Relaxed point defects in SeBiO2La (P4/mmm)

Each is one defect in a periodic cell, named by the atoms that it adds and removes. Nearby atoms may have rearranged, and its site needn't be the most stable one. Unless it was free, the lattice is the bulk crystal's, which may come from another functional.

One Bi vacancy (Bi15La16O32Se16, net moment 3 μB), relaxed in r2SCAN:
79
Lattice="7.9298 7.9298 0 0 15.8595 0 15.8595 15.8595 12.526" pbc="T T T"
Bi 5.947 5.947 1.853
Bi 6.033 9.912 1.906
Bi 9.912 13.792 1.906
Bi 5.947 13.877 1.853
Bi 5.862 17.842 1.906
Bi 9.912 17.842 1.904
Bi 9.912 21.892 1.906
O 4.011 5.969 3.021
O 5.926 7.884 3.021
O 5.926 11.94 3.021
O 4.011 13.856 3.021
O 7.884 13.898 3.021
O 5.969 15.814 3.021
O 5.969 19.87 3.021
O 7.884 21.786 3.021
O 3.983 9.912 3.08
O 9.912 15.841 3.08
O 7.911 17.842 3.08
O 9.912 19.843 3.08
O 7.689 9.912 3.239
O 9.912 12.135 3.239
O 4.206 17.842 3.239
O 9.912 23.549 3.239
La 7.95 7.95 4.324
La 7.95 11.874 4.324
La 11.874 11.874 4.324
La 7.915 15.844 4.33
La 11.91 15.844 4.33
La 7.915 19.84 4.33
La 11.91 19.84 4.33
La 11.874 23.81 4.324
Se 9.912 9.912 6.316
Se 9.912 13.904 6.335
Se 13.877 13.877 6.276
Se 9.912 17.842 6.265
Se 13.85 17.842 6.335
Se 9.912 21.78 6.335
Se 13.877 21.807 6.276
Se 13.904 25.772 6.335
La 11.886 11.886 8.213
La 11.895 15.859 8.174
La 15.868 15.868 8.213
La 11.895 19.825 8.174
La 15.868 19.816 8.213
La 11.886 23.798 8.213
La 15.859 23.788 8.174
La 15.859 27.755 8.174
O 13.873 15.857 9.471
O 15.869 17.842 9.509
O 13.873 19.827 9.471
O 17.842 19.815 9.509
O 15.857 21.811 9.471
O 19.827 21.811 9.471
O 13.881 23.787 9.471
O 17.842 23.784 9.454
O 15.854 25.772 9.454
O 19.83 25.772 9.454
O 13.881 27.756 9.471
O 17.842 27.76 9.454
O 15.857 29.733 9.471
O 19.827 29.733 9.471
O 17.842 31.729 9.509
O 19.815 33.702 9.509
Bi 13.877 13.877 10.678
Bi 13.852 17.842 10.677
Bi 13.877 21.807 10.678
Bi 17.842 21.832 10.677
Bi 13.902 25.772 10.677
Bi 17.842 25.772 10.674
Bi 17.842 29.712 10.677
Bi 17.842 17.842 10.754
Se 15.808 15.808 12.484
Se 15.808 19.876 12.484
Se 19.876 19.876 12.484
Se 15.91 23.84 12.46
Se 19.774 23.84 12.46
Se 15.91 27.703 12.46
Se 19.774 27.703 12.46
Se 19.876 31.667 12.484
